Relaxed structures from a DFT study of As on Si's site next to interstitial O in Si (Fd-3m)

They can include metastable forms, forms that only their symmetry keeps from distorting, and reference structures, such as a clean host or a free molecule. Many lattices were held, and may come from another functional. Learned potentials proposed many of the starting structures, and made any amorphous part.

A supercell with the defect (1 As, 1 O and 63 Si atoms, charge +1), relaxed in r2SCAN:
65
Lattice="10.8884 0 0 0 0 10.8885 0 -10.8885 0" pbc="T T T"
Si 0.654 -10.196 0.703
Si 6.118 -10.162 0.733
Si 3.384 -7.463 0.702
Si 8.84 -7.49 0.673
Si 0.69 -4.759 0.669
Si 6.115 -4.76 0.681
Si 8.849 -2.038 0.667
Si 3.322 -2.011 0.788
Si 7.482 -6.128 2.03
Si 4.761 -3.386 2.042
Si 10.218 -3.394 2.029
Si 7.487 -0.683 2.033
Si 4.747 -8.824 2.068
Si 10.189 -8.837 2.053
Si 2.033 -6.105 2.055
Si 1.986 -0.654 2.104
Si 3.393 -10.204 3.429
Si 8.843 -10.218 3.407
Si 0.684 -7.491 3.407
Si 6.134 -7.497 3.397
Si 3.406 -4.754 3.402
Si 8.867 -4.784 3.377
Si 0.67 -2.045 3.42
Si 6.136 -2.047 3.394
Si 4.743 -6.171 4.72
Si 7.522 -3.404 4.725
Si 10.234 -0.676 4.746
Si 7.483 -8.859 4.767
Si 2.041 -8.844 4.782
Si 10.219 -6.131 4.76
Si 2.05 -3.401 4.77
Si 4.795 -0.678 4.756
Si 6.203 -4.891 5.997
Si 0.703 -10.234 6.134
Si 6.13 -10.221 6.14
Si 3.416 -7.505 6.14
Si 8.868 -7.515 6.112
Si 0.697 -4.774 6.122
Si 8.922 -2.069 6.067
Si 3.412 -2.013 6.111
As 4.822 -3.54 7.37
Si 7.598 -0.692 7.378
Si 4.762 -8.864 7.514
Si 10.221 -8.867 7.484
Si 7.513 -6.167 7.481
Si 2.05 -6.132 7.481
Si 10.237 -3.413 7.477
Si 2.069 -0.677 7.534
Si 6.382 -2.232 8.62
Si 8.853 -10.228 8.849
Si 0.641 -7.454 8.845
Si 6.129 -7.498 8.847
Si 8.879 -4.795 8.822
Si 3.285 -10.076 8.903
Si 3.39 -4.796 8.886
Si 0.683 -2.044 8.851
O 5.194 -1.386 9.287
Si 7.484 -8.858 10.203
Si 1.952 -8.755 10.249
Si 4.782 -6.14 10.218
Si 10.203 -6.117 10.211
Si 7.547 -3.475 10.206
Si 2.058 -3.364 10.22
Si 10.219 -0.68 10.209
Si 4.504 -0.451 10.423

A supercell with the defect (1 As, 1 O and 63 Si atoms, charge +1), relaxed in HSE06:
65
Lattice="10.8884 0 0 0 0 10.8885 0 -10.8885 0" pbc="T T T"
Si 0.655 -10.196 0.703
Si 6.118 -10.159 0.736
Si 3.384 -7.463 0.7
Si 8.84 -7.491 0.673
Si 0.689 -4.759 0.669
Si 6.116 -4.761 0.682
Si 8.849 -2.039 0.667
Si 3.321 -2.012 0.789
Si 7.483 -6.128 2.029
Si 4.762 -3.387 2.042
Si 10.218 -3.395 2.029
Si 7.487 -0.683 2.033
Si 4.746 -8.822 2.069
Si 10.19 -8.838 2.053
Si 2.034 -6.105 2.053
Si 1.985 -0.654 2.105
Si 3.392 -10.204 3.429
Si 8.843 -10.219 3.406
Si 0.684 -7.492 3.406
Si 6.134 -7.496 3.398
Si 3.406 -4.755 3.401
Si 8.866 -4.784 3.378
Si 0.668 -2.046 3.421
Si 6.136 -2.048 3.394
Si 4.743 -6.17 4.721
Si 7.522 -3.404 4.725
Si 10.233 -0.676 4.747
Si 7.483 -8.859 4.765
Si 2.041 -8.844 4.782
Si 10.219 -6.131 4.759
Si 2.05 -3.402 4.769
Si 4.796 -0.678 4.755
Si 6.201 -4.889 6
Si 0.702 -10.234 6.134
Si 6.129 -10.22 6.139
Si 3.415 -7.505 6.14
Si 8.867 -7.515 6.112
Si 0.696 -4.775 6.121
Si 8.92 -2.07 6.067
Si 3.411 -2.015 6.11
As 4.821 -3.536 7.37
Si 7.597 -0.691 7.377
Si 4.762 -8.863 7.513
Si 10.221 -8.865 7.484
Si 7.513 -6.166 7.481
Si 2.05 -6.131 7.48
Si 10.237 -3.413 7.476
Si 2.067 -0.676 7.532
Si 6.379 -2.232 8.623
Si 8.854 -10.227 8.848
Si 0.641 -7.453 8.844
Si 6.129 -7.499 8.847
Si 8.881 -4.796 8.821
Si 3.285 -10.078 8.902
Si 3.391 -4.795 8.883
Si 0.682 -2.045 8.851
O 5.201 -1.388 9.301
Si 7.484 -8.858 10.203
Si 1.953 -8.756 10.247
Si 4.783 -6.139 10.216
Si 10.204 -6.118 10.211
Si 7.55 -3.477 10.206
Si 2.057 -3.364 10.219
Si 10.219 -0.679 10.209
Si 4.504 -0.449 10.426

A supercell with the defect (1 As, 1 O and 63 Si atoms, charge +1), relaxed in PBEsol:
65
Lattice="10.8884 0 0 0 0 10.8885 0 -10.8885 0" pbc="T T T"
Si 0.657 -10.198 0.708
Si 6.131 -10.175 0.719
Si 3.385 -7.463 0.706
Si 8.843 -7.487 0.674
Si 0.694 -4.761 0.668
Si 6.113 -4.763 0.686
Si 8.855 -2.036 0.67
Si 3.327 -2.017 0.795
Si 7.484 -6.129 2.031
Si 4.763 -3.391 2.048
Si 10.223 -3.397 2.029
Si 7.494 -0.685 2.036
Si 4.75 -8.838 2.056
Si 10.189 -8.838 2.056
Si 2.034 -6.104 2.059
Si 1.99 -0.654 2.109
Si 3.396 -10.205 3.431
Si 8.841 -10.215 3.412
Si 0.685 -7.493 3.409
Si 6.133 -7.504 3.389
Si 3.401 -4.751 3.408
Si 8.869 -4.784 3.378
Si 0.669 -2.047 3.423
Si 6.139 -2.049 3.394
Si 4.737 -6.181 4.713
Si 7.526 -3.402 4.726
Si 10.234 -0.673 4.747
Si 7.481 -8.856 4.77
Si 2.042 -8.845 4.784
Si 10.221 -6.131 4.761
Si 2.05 -3.395 4.778
Si 4.8 -0.679 4.755
Si 6.212 -4.907 5.982
Si 0.71 -10.241 6.136
Si 6.131 -10.22 6.142
Si 3.417 -7.507 6.145
Si 8.871 -7.516 6.113
Si 0.697 -4.775 6.124
Si 8.925 -2.07 6.069
Si 3.419 -2.012 6.116
As 4.829 -3.555 7.36
Si 7.605 -0.685 7.38
Si 4.762 -8.866 7.517
Si 10.226 -8.869 7.48
Si 7.515 -6.168 7.483
Si 2.052 -6.131 7.483
Si 10.237 -3.413 7.48
Si 2.076 -0.678 7.54
Si 6.374 -2.227 8.614
Si 6.129 -7.498 8.847
Si 0.631 -7.444 8.842
Si 8.866 -4.78 8.824
Si 8.86 -10.224 8.851
Si 3.274 -10.062 8.908
Si 3.391 -4.794 8.888
Si 0.684 -2.045 8.852
O 5.128 -1.385 9.223
Si 7.49 -8.854 10.201
Si 4.782 -6.142 10.218
Si 10.194 -6.107 10.21
Si 7.533 -3.461 10.218
Si 2.061 -3.362 10.223
Si 10.224 -0.679 10.21
Si 1.938 -8.741 10.256
Si 4.498 -0.451 10.419

A supercell with the defect (1 As, 1 O and 63 Si atoms, charge +1), relaxed in RPBE:
65
Lattice="10.8884 0 0 0 0 10.8885 0 -10.8885 0" pbc="T T T"
Si 0.654 -10.197 0.706
Si 6.128 -10.165 0.729
Si 3.385 -7.463 0.704
Si 8.842 -7.488 0.673
Si 0.691 -4.759 0.668
Si 6.114 -4.761 0.684
Si 8.853 -2.037 0.67
Si 3.322 -2.015 0.795
Si 7.482 -6.128 2.03
Si 4.762 -3.389 2.045
Si 10.22 -3.396 2.029
Si 7.491 -0.684 2.036
Si 4.748 -8.83 2.062
Si 10.188 -8.837 2.055
Si 2.033 -6.104 2.057
Si 1.986 -0.653 2.109
Si 3.395 -10.204 3.43
Si 8.842 -10.216 3.409
Si 0.685 -7.492 3.407
Si 6.134 -7.501 3.392
Si 3.404 -4.752 3.405
Si 8.869 -4.785 3.376
Si 0.668 -2.047 3.423
Si 6.138 -2.048 3.395
Si 4.739 -6.178 4.715
Si 7.526 -3.403 4.724
Si 10.234 -0.673 4.747
Si 7.481 -8.858 4.768
Si 2.042 -8.844 4.783
Si 10.22 -6.131 4.761
Si 2.049 -3.399 4.774
Si 4.798 -0.677 4.755
Si 6.213 -4.905 5.983
Si 0.707 -10.236 6.135
Si 6.13 -10.219 6.142
Si 3.416 -7.506 6.143
Si 8.87 -7.517 6.112
Si 0.697 -4.775 6.123
Si 8.925 -2.071 6.067
Si 3.412 -2.01 6.11
As 4.826 -3.552 7.361
Si 7.605 -0.686 7.377
Si 4.761 -8.865 7.516
Si 10.224 -8.868 7.482
Si 7.515 -6.169 7.482
Si 2.05 -6.133 7.482
Si 10.237 -3.413 7.479
Si 2.071 -0.676 7.537
Si 6.387 -2.232 8.618
Si 8.858 -10.225 8.85
Si 6.129 -7.498 8.847
Si 0.635 -7.448 8.842
Si 8.874 -4.789 8.822
Si 3.277 -10.067 8.906
Si 3.387 -4.798 8.889
Si 0.684 -2.045 8.851
O 5.155 -1.387 9.253
Si 7.488 -8.856 10.201
Si 4.782 -6.141 10.219
Si 10.199 -6.112 10.211
Si 7.545 -3.47 10.215
Si 2.059 -3.363 10.222
Si 10.222 -0.679 10.21
Si 1.943 -8.746 10.254
Si 4.497 -0.444 10.429
